Relaxed point defects in AcAsSr4Se4 (I4/m)

Each is one defect in a periodic cell, named by the atoms that it adds and removes. Nearby atoms may have rearranged, and its site needn't be the most stable one. Unless it was free, the lattice is the bulk crystal's, which may come from another functional.

One Se vacancy (Ac6As6Se23Sr24), relaxed in r2SCAN+rVV10:
59
Lattice="0 -9.9468 -6.2811 -9.9468 -9.9468 -12.5622 9.9468 -9.9468 -18.8433" pbc="T T T"
Sr -0.975 -26.89 -34.547
Se 0.972 -22.88 -31.405
Se -1.985 -23.894 -28.264
Sr 0.976 -22.845 -28.265
Se 4.001 -21.877 -28.265
Sr -2.948 -20.867 -28.267
As 0.005 -19.893 -28.272
Sr 2.952 -18.918 -28.286
Sr -5.949 -21.919 -25.124
Se -2.99 -20.869 -25.126
Ac 0.001 -19.894 -25.125
Se 2.988 -18.92 -25.136
Sr 5.945 -17.869 -25.125
Se -0.975 -16.906 -25.124
Sr 2.021 -15.895 -25.125
Sr 2.95 -18.92 -21.984
Se -4.002 -17.91 -21.98
Se 5.946 -17.909 -21.984
Sr -0.975 -16.944 -21.983
Se 1.984 -15.896 -21.983
Ac 4.973 -14.92 -21.983
Se 7.962 -13.947 -21.984
Ac -9.93 -19.889 -18.843
Sr -4.015 -17.88 -18.843
Se -0.986 -16.912 -18.843
Sr -7.932 -15.9 -18.843
Sr 2.02 -15.898 -18.843
As -4.982 -14.932 -18.843
As 4.971 -14.92 -18.843
Sr -2.026 -13.949 -18.843
Sr 7.923 -13.944 -18.843
Se 0.972 -12.937 -18.844
Sr 4 -11.968 -18.844
Se 6.971 -10.912 -18.842
Se -7.963 -15.895 -15.704
Ac -4.974 -14.92 -15.701
Ac 4.972 -14.92 -15.704
Se -1.986 -13.948 -15.704
Sr 0.974 -12.898 -15.703
Se -5.947 -11.931 -15.703
Se 4 -11.931 -15.702
Sr -2.951 -10.922 -15.702
As 0.001 -9.948 -15.702
As -4.978 -14.909 -12.562
Sr -2.025 -13.945 -12.562
Se 0.973 -12.941 -12.562
Sr -5.954 -11.959 -12.561
Se -2.989 -10.919 -12.56
Ac 0.001 -9.948 -12.561
Sr 5.946 -7.925 -12.561
Se 2.988 -8.976 -12.55
Sr -2.949 -10.921 -9.419
As 0.005 -9.946 -9.414
Sr 2.952 -8.972 -9.4
Se -4.002 -7.963 -9.425
Sr -0.975 -6.997 -9.421
Se 1.984 -5.948 -9.42
Se -0.978 -6.96 -6.281
Sr 0.975 -2.951 -3.14
